Relaxed structures: Pnma Ni2Si(100) on P-421c Pd4S(001)

2 cells of Ni2Si(100) on 2 of Pd4S(001), with [010] along [110]; the film is strained by +3.8% and −1.8% in the plane and −0.7% along its normal. The learned potential PET-MAD placed the film on the substrate, for up to three pairs of terminations. DFT then relaxed up to 6 Å on each side of the interface, with the rest of the substrate held and the rest of the film rigid, and the same atoms of each slab alone.

The interface (40 Ni, 40 Pd, 10 S and 20 Si atoms), relaxed in r2SCAN+rVV10:
110
Lattice="5.1356 5.1356 0 -5.1356 5.1356 0 0 0 38.4" pbc="T T F"
S -2.555 2.565 6.506
S -2.555 7.701 6.506
Pd -3.708 4.378 7.322
Pd 1.427 4.378 7.322
Pd -1.41 5.886 7.331
Pd 3.725 5.886 7.331
Pd 1.153 1.764 8.164
Pd -1.133 3.361 8.169
Pd 1.153 6.899 8.164
Pd -1.133 8.497 8.169
S 0.001 0.001 9.207
S 0.001 5.137 9.207
Pd -3.3 3.902 10.034
Pd 1.836 3.902 10.034
Pd -1.837 6.362 10.04
Pd 3.299 6.362 10.04
Pd 0.748 1.368 11.054
Pd -0.749 3.766 11.057
Pd 0.748 6.503 11.054
Pd -0.749 8.902 11.057
S -2.568 2.568 11.925
S 2.568 2.568 11.925
Pd -3.76 4.378 12.807
Pd 1.376 4.378 12.807
Pd -1.376 5.893 12.807
Pd 3.76 5.893 12.807
Pd 1.192 1.81 13.842
Pd -1.192 3.325 13.842
Pd 1.192 6.946 13.842
Pd -1.192 8.461 13.842
S -5.12 5.133 14.739
S 0.004 5.125 14.702
Pd -1.845 6.322 15.529
Pd -3.314 3.932 15.632
Pd 1.849 3.96 15.578
Pd 3.347 6.335 15.646
Pd -0.723 3.803 16.618
Pd 0.731 6.456 16.587
Pd 0.736 1.383 16.737
Pd -0.722 8.922 16.676
S -2.541 7.709 17.315
S 2.613 7.654 17.527
Pd -1.535 5.946 18.273
Pd -3.803 4.336 18.442
Pd 1.476 4.112 18.483
Pd 3.814 5.879 18.571
Pd 1.157 6.628 19.249
Pd -1.11 3.503 19.352
Pd -1.066 8.481 19.539
Pd 1.02 1.631 19.814
Ni -0.863 5.889 20.632
Ni -3.402 3.428 20.719
Si 0.024 10.082 20.996
Ni 0.941 4.084 21.082
Ni 3.552 6.672 21.142
Si -2.442 7.593 21.246
Si 1.349 6.272 21.548
Si -1.283 3.797 21.666
Ni -2.928 5.454 21.926
Ni -0.267 7.909 21.978
Ni 0.469 2.061 22.43
Ni 3.058 4.571 22.38
Ni -0.326 5.451 22.982
Ni 2.2 7.951 22.992
Ni 0.359 9.85 23.438
Ni -2.188 7.277 23.54
Si 1.285 3.805 23.647
Si 3.847 6.352 23.646
Si -2.56 5.054 24.094
Si 0.019 7.647 24.165
Ni -0.885 3.395 24.318
Ni 1.687 5.951 24.357
Ni 0.904 1.592 24.864
Ni 3.483 4.181 24.865
Ni -0.819 5.879 25.364
Ni 1.768 8.467 25.364
Ni 0.994 4.079 25.972
Ni 3.562 6.647 25.972
Si -2.47 7.551 26.124
Si 0.098 10.119 26.124
Si -1.187 3.699 26.571
Si 1.381 6.266 26.571
Ni -2.857 5.366 26.722
Ni -0.289 7.934 26.722
Ni 0.502 2.005 27.288
Ni 3.07 4.573 27.288
Ni -0.432 5.51 27.78
Ni 2.136 8.077 27.78
Ni -2.191 7.271 28.383
Ni 0.377 9.839 28.383
Si 1.276 3.803 28.473
Si 3.843 6.371 28.473
Si -2.592 5.106 29.034
Si -0.024 7.674 29.034
Ni -0.924 3.435 29.071
Ni 1.644 6.003 29.071
Ni 0.861 1.651 29.691
Ni 3.428 4.219 29.691
Ni -0.768 5.85 30.256
Ni 1.8 8.418 30.256
Ni 0.947 4.136 30.689
Ni 3.514 6.703 30.689
Si -2.592 7.675 31.242
Si -0.025 10.243 31.242
Ni -2.923 5.438 31.349
Ni -0.355 8.006 31.349
Si -1.244 3.761 31.366
Si 1.324 6.329 31.366
Ni 0.376 2.14 31.982
Ni 2.944 4.707 31.982

The strained slab of Pnma Ni2Si(100) alone (40 Ni and 20 Si atoms), relaxed in r2SCAN+rVV10:
60
Lattice="5.1356 5.1356 0 -5.1356 5.1356 0 0 0 25.6" pbc="T T F"
Ni -0.898 5.989 7.107
Ni 1.669 8.556 7.107
Si -2.488 7.578 7.731
Si 0.08 10.146 7.731
Si -1.293 3.815 7.754
Ni 0.957 4.132 7.755
Si 1.276 6.382 7.756
Ni 3.526 6.7 7.755
Ni -2.891 5.413 8.398
Ni -0.323 7.981 8.398
Ni 0.516 2.006 8.859
Ni 3.083 4.574 8.859
Ni -0.369 5.458 9.417
Ni 2.199 8.026 9.417
Ni -2.182 7.273 10.026
Ni 0.386 9.841 10.026
Si 1.271 3.818 10.1
Si 3.839 6.386 10.1
Si -2.521 5.043 10.572
Si 0.047 7.611 10.573
Ni -0.874 3.395 10.79
Ni 1.694 5.963 10.789
Ni 0.907 1.617 11.328
Ni 3.474 4.185 11.328
Ni -0.795 5.885 11.831
Ni 1.773 8.452 11.831
Ni 1.009 4.075 12.431
Ni 3.577 6.643 12.431
Si -2.454 7.547 12.583
Si 0.114 10.115 12.583
Si -1.171 3.695 13.03
Si 1.397 6.263 13.03
Ni -2.842 5.362 13.181
Ni -0.274 7.93 13.181
Ni 0.518 2.001 13.747
Ni 3.086 4.569 13.747
Ni -0.416 5.506 14.239
Ni 2.151 8.074 14.239
Ni -2.176 7.268 14.842
Ni 0.392 9.835 14.842
Si 1.291 3.799 14.932
Si 3.859 6.367 14.932
Ni -0.909 3.432 15.53
Si -2.576 5.102 15.493
Ni 1.659 5.999 15.53
Si -0.008 7.67 15.493
Ni 0.876 1.647 16.15
Ni 3.444 4.215 16.15
Ni -0.752 5.846 16.715
Ni 1.816 8.414 16.715
Ni 0.962 4.132 17.148
Ni 3.53 6.7 17.148
Si -2.577 7.671 17.701
Si -0.009 10.239 17.701
Si -1.228 3.757 17.825
Ni -2.907 5.434 17.808
Si 1.34 6.325 17.825
Ni -0.34 8.002 17.808
Ni 0.391 2.136 18.441
Ni 2.959 4.704 18.441

The interface (40 Ni, 40 Pd, 10 S and 20 Si atoms), relaxed in r2SCAN+rVV10:
110
Lattice="5.1356 5.1356 0 -5.1356 5.1356 0 0 0 38.4" pbc="T T F"
S -2.555 2.565 6.645
S -2.555 7.701 6.645
Pd -3.708 4.378 7.461
Pd 1.427 4.378 7.461
Pd -1.41 5.886 7.47
Pd 3.725 5.886 7.47
Pd 1.153 1.764 8.303
Pd -1.133 3.361 8.308
Pd 1.153 6.899 8.303
Pd -1.133 8.497 8.308
S 0.001 0.001 9.345
S 0.001 5.137 9.345
Pd -3.3 3.902 10.173
Pd 1.836 3.902 10.173
Pd -1.837 6.362 10.179
Pd 3.299 6.362 10.179
Pd 0.748 1.368 11.193
Pd -0.749 3.766 11.196
Pd 0.748 6.503 11.193
Pd -0.749 8.902 11.196
S -2.568 2.568 12.064
S 2.568 2.568 12.064
Pd -3.76 4.378 12.946
Pd 1.376 4.378 12.946
Pd -1.376 5.893 12.946
Pd 3.76 5.893 12.946
Pd 1.192 1.81 13.981
Pd -1.192 3.325 13.981
Pd 1.192 6.946 13.981
Pd -1.192 8.461 13.981
S -5.116 5.122 14.851
S 0.007 5.128 14.87
Pd 3.303 6.299 15.623
Pd -3.291 3.953 15.667
Pd 1.797 3.913 15.798
Pd -1.813 6.327 15.771
Pd -0.747 8.861 16.773
Pd 0.692 1.306 16.861
Pd -0.719 3.84 16.878
Pd 0.722 6.402 16.924
S -2.52 2.536 17.388
S -2.578 7.67 17.561
Pd 3.342 5.771 18.327
Pd -3.723 4.115 18.409
Pd -1.577 5.992 18.83
Pd 1.292 3.93 18.937
Pd -1.46 3.184 19.549
Pd 0.572 1.117 19.606
Pd 1.158 6.71 19.695
Pd -0.977 8.819 19.668
Ni -0.23 4.961 20.749
Ni -2.735 7.47 20.7
Ni 3.651 6.217 20.996
Ni 1.231 8.976 20.984
Si 0.295 2.86 21.412
Si -2.31 5.415 21.407
Ni 1.967 4.545 21.731
Ni -0.561 7.127 21.808
Si 4.225 4.224 21.983
Si 1.675 6.817 22.001
Ni 0.737 0.774 22.286
Ni -1.787 3.328 22.253
Ni 2.508 2.513 23.036
Ni -0.052 5.074 23.067
Ni 3.358 5.92 23.428
Ni 0.803 8.515 23.412
Ni 0.071 2.637 23.895
Ni -2.498 5.205 23.898
Si 1.741 4.301 24.181
Si -0.836 6.872 24.187
Si 0.428 0.427 24.515
Si -2.143 2.991 24.489
Ni 1.337 6.476 24.85
Ni -1.223 9.04 24.854
Ni 2.067 2.067 25.383
Ni -0.506 4.629 25.393
Ni -1.286 1.286 25.819
Ni -3.844 3.85 25.821
Ni 2.022 4.583 26.476
Ni -0.546 7.15 26.476
Si 0.35 2.919 26.628
Si -2.218 5.487 26.628
Si 4.203 4.202 27.075
Si 1.635 6.77 27.075
Ni -1.828 3.301 27.229
Ni -4.396 5.869 27.229
Ni -0.054 5.076 27.809
Ni -2.621 7.644 27.809
Ni 3.444 6.01 28.265
Ni 0.877 8.578 28.265
Ni 0.061 2.627 28.912
Ni -2.506 5.195 28.912
Si 1.723 4.289 29.018
Si -0.844 6.857 29.018
Si 0.452 0.451 29.529
Si -2.116 3.019 29.529
Ni 1.341 6.474 29.532
Ni -1.227 9.042 29.532
Ni -0.393 4.741 30.287
Ni -2.961 7.309 30.287
Ni 3.71 6.275 30.733
Ni 1.142 8.842 30.733
Ni 1.99 4.558 31.263
Ni -0.578 7.125 31.263
Si 0.312 2.878 31.398
Si -2.256 5.446 31.398
Ni -1.843 3.29 31.833
Si 4.224 4.223 31.786
Ni -4.411 5.858 31.833
Si 1.656 6.791 31.786

The strained slab of Pnma Ni2Si(100) alone (40 Ni and 20 Si atoms), relaxed in r2SCAN+rVV10:
60
Lattice="5.1356 5.1356 0 -5.1356 5.1356 0 0 0 25.6" pbc="T T F"
Ni 2.367 2.376 7.226
Ni -0.201 4.943 7.226
Ni 3.811 6.388 7.555
Ni 1.244 8.956 7.555
Si 0.316 2.893 8.042
Si -2.252 5.46 8.042
Si 4.213 4.221 8.129
Si 1.645 6.789 8.133
Ni 2.009 4.585 8.313
Ni -0.559 7.153 8.313
Ni 0.742 0.75 8.765
Ni -1.826 3.319 8.766
Ni 2.486 2.494 9.55
Ni -0.081 5.062 9.55
Ni 3.356 5.931 9.921
Ni 0.788 8.499 9.921
Ni 0.047 2.624 10.422
Ni -2.521 5.192 10.422
Si 1.732 4.307 10.686
Si -0.836 6.875 10.686
Si 0.391 0.399 10.988
Si -2.177 2.967 10.988
Ni 3.888 3.895 11.358
Ni 1.32 6.463 11.358
Ni 2.045 2.056 11.896
Ni -0.523 4.624 11.896
Ni 3.831 6.406 12.332
Ni 1.263 8.974 12.332
Ni 1.998 4.57 12.979
Ni -0.57 7.137 12.979
Si 0.326 2.906 13.132
Si -2.242 5.473 13.132
Si 4.178 4.189 13.578
Si 1.611 6.757 13.578
Ni 0.715 0.721 13.733
Ni -1.853 3.288 13.733
Ni 2.49 2.496 14.313
Ni -0.078 5.063 14.313
Ni 3.42 5.997 14.769
Ni 0.852 8.565 14.769
Ni 0.037 2.614 15.415
Ni -2.531 5.182 15.415
Si 1.699 4.276 15.522
Si -0.869 6.844 15.522
Si 0.428 0.438 16.033
Si -2.14 3.006 16.033
Ni 3.884 3.893 16.036
Ni 1.316 6.461 16.036
Ni 2.15 2.16 16.791
Ni -0.417 4.728 16.791
Ni 3.685 6.262 17.236
Ni 1.117 8.829 17.236
Ni 1.965 4.545 17.766
Ni -0.603 7.112 17.766
Si 0.288 2.865 17.902
Si -2.28 5.433 17.902
Ni 0.7 0.709 18.336
Ni -1.868 3.277 18.336
Si 4.199 4.21 18.289
Si 1.632 6.778 18.289

The interface (40 Ni, 40 Pd, 10 S and 20 Si atoms), relaxed in r2SCAN+rVV10:
110
Lattice="5.1356 5.1356 0 -5.1356 5.1356 0 0 0 40.32" pbc="T T F"
S -2.555 2.565 7.432
S -2.555 7.701 7.432
Pd -3.708 4.378 8.248
Pd 1.427 4.378 8.248
Pd -1.41 5.886 8.258
Pd 3.725 5.886 8.258
Pd 1.153 1.764 9.09
Pd -1.133 3.361 9.096
Pd 1.153 6.899 9.09
Pd -1.133 8.497 9.096
S 0.001 0.001 10.133
S 0.001 5.137 10.133
Pd -3.3 3.902 10.96
Pd 1.836 3.902 10.96
Pd -1.837 6.362 10.966
Pd 3.299 6.362 10.966
Pd 0.748 1.368 11.98
Pd -0.749 3.766 11.983
Pd 0.748 6.503 11.98
Pd -0.749 8.902 11.983
S -2.568 2.568 12.851
S 2.568 2.568 12.851
Pd -3.76 4.378 13.733
Pd 1.376 4.378 13.733
Pd -1.376 5.893 13.733
Pd 3.76 5.893 13.733
Pd 1.192 1.81 14.769
Pd -1.192 3.325 14.769
Pd 1.192 6.946 14.769
Pd -1.192 8.461 14.769
S -0.003 0.01 15.636
S -0.042 5.154 15.647
Pd -3.309 3.941 16.453
Pd 3.314 6.336 16.517
Pd 1.773 3.965 16.552
Pd -1.854 6.343 16.554
Pd -0.769 8.927 17.515
Pd 0.694 1.424 17.587
Pd 0.732 6.463 17.558
Pd -0.754 3.855 17.655
S 2.579 7.689 18.326
S 2.507 2.652 18.381
Pd -3.774 4.368 19.125
Pd 3.718 5.965 19.377
Pd -1.353 6.069 19.423
Pd 1.299 4.261 19.68
Pd 1.19 6.932 20.249
Pd -1.055 8.608 20.272
Pd 1.147 1.536 20.443
Pd -1.44 3.596 20.428
Ni -3.862 4.1 21.743
Si -2.157 5.712 21.651
Si 0.5 3.347 21.764
Ni -1.206 1.529 21.878
Ni 0.054 5.504 22.224
Si 4.263 4.537 22.264
Ni 2.647 2.812 22.384
Si 1.814 7.141 22.416
Ni 0.903 1.077 23.012
Ni -1.672 3.717 23.012
Ni 2.491 5.263 23.479
Ni -0.078 7.88 23.468
Ni 0.702 3.487 24.043
Ni -1.864 6.048 24.02
Si -0.956 1.831 24.211
Si -3.541 4.381 24.188
Si 0.32 5.686 24.532
Si 2.89 3.1 24.623
Ni 4.557 4.785 24.848
Ni 1.991 7.343 24.848
Ni 1.215 1.429 25.43
Ni -1.351 4.002 25.429
Ni 2.035 4.846 25.88
Ni -0.507 7.397 25.876
Ni -1.271 1.517 26.487
Ni -3.836 4.085 26.481
Si 0.396 3.183 26.649
Si -2.168 5.751 26.646
Si 4.242 4.468 27.099
Si 1.674 7.036 27.099
Ni 2.575 2.798 27.25
Ni 0.007 5.366 27.25
Ni 0.812 1.012 27.865
Ni -1.755 3.58 27.865
Ni 2.469 5.259 28.296
Ni -0.099 7.827 28.296
Ni 0.669 3.455 28.883
Ni -1.899 6.023 28.883
Si -0.988 1.792 29.104
Si -3.556 4.36 29.104
Si 2.833 3.053 29.529
Si 0.265 5.62 29.529
Ni 4.516 4.734 29.712
Ni 1.948 7.301 29.712
Ni 1.192 1.411 30.281
Ni -1.376 3.978 30.281
Ni 2.099 4.886 30.649
Ni -0.469 7.454 30.649
Ni -1.307 1.481 31.355
Ni -3.875 4.049 31.355
Ni 2.554 2.775 31.904
Si 0.331 3.119 31.921
Ni -0.014 5.343 31.904
Si -2.237 5.687 31.921
Si 4.243 4.465 32.071
Si 1.675 7.032 32.071
Ni 0.746 0.966 32.604
Ni -1.822 3.533 32.604
Ni 2.252 5.041 32.955
Ni -0.316 7.609 32.955

The strained slab of Pnma Ni2Si(100) alone (40 Ni and 20 Si atoms), relaxed in r2SCAN+rVV10:
60
Lattice="5.1356 5.1356 0 -5.1356 5.1356 0 0 0 25.6" pbc="T T F"
Si 0.438 3.255 7.225
Si -2.13 5.823 7.225
Ni -1.238 1.579 7.285
Ni -3.806 4.147 7.285
Si 4.301 4.551 7.708
Si 1.733 7.119 7.708
Ni 2.62 2.869 7.774
Ni 0.052 5.437 7.774
Ni 0.899 1.149 8.307
Ni -1.669 3.716 8.307
Ni 2.427 5.245 8.799
Ni -0.141 7.812 8.799
Ni 0.663 3.48 9.525
Ni -1.905 6.048 9.525
Si -1.001 1.816 9.579
Si -3.569 4.384 9.579
Si 2.865 3.115 10.006
Si 0.297 5.683 10.006
Ni 4.525 4.774 10.213
Ni 1.957 7.342 10.213
Ni 1.146 1.395 10.807
Ni -1.422 3.963 10.807
Ni 2.027 4.845 11.265
Ni -0.541 7.413 11.265
Ni -1.305 1.51 11.87
Ni -3.873 4.077 11.87
Si 0.361 3.176 12.026
Si -2.207 5.744 12.026
Si 4.211 4.465 12.483
Si 1.643 7.033 12.483
Ni 2.544 2.795 12.634
Ni -0.024 5.363 12.634
Ni 0.781 1.009 13.249
Ni -1.786 3.577 13.249
Ni 2.438 5.256 13.679
Ni -0.13 7.824 13.679
Ni 0.638 3.452 14.267
Ni -1.93 6.02 14.267
Si -1.019 1.789 14.488
Si -3.587 4.357 14.488
Si 2.802 3.05 14.913
Si 0.234 5.617 14.913
Ni 4.485 4.731 15.096
Ni 1.917 7.298 15.096
Ni 1.161 1.408 15.664
Ni -1.407 3.975 15.664
Ni 2.068 4.883 16.032
Ni -0.5 7.451 16.032
Ni -1.338 1.478 16.738
Ni -3.906 4.046 16.738
Ni 2.523 2.772 17.287
Si 0.3 3.116 17.305
Ni -0.044 5.34 17.287
Si -2.268 5.684 17.305
Si 4.212 4.462 17.454
Si 1.644 7.029 17.454
Ni 0.715 0.963 17.987
Ni -1.853 3.53 17.987
Ni 2.221 5.038 18.338
Ni -0.347 7.606 18.338
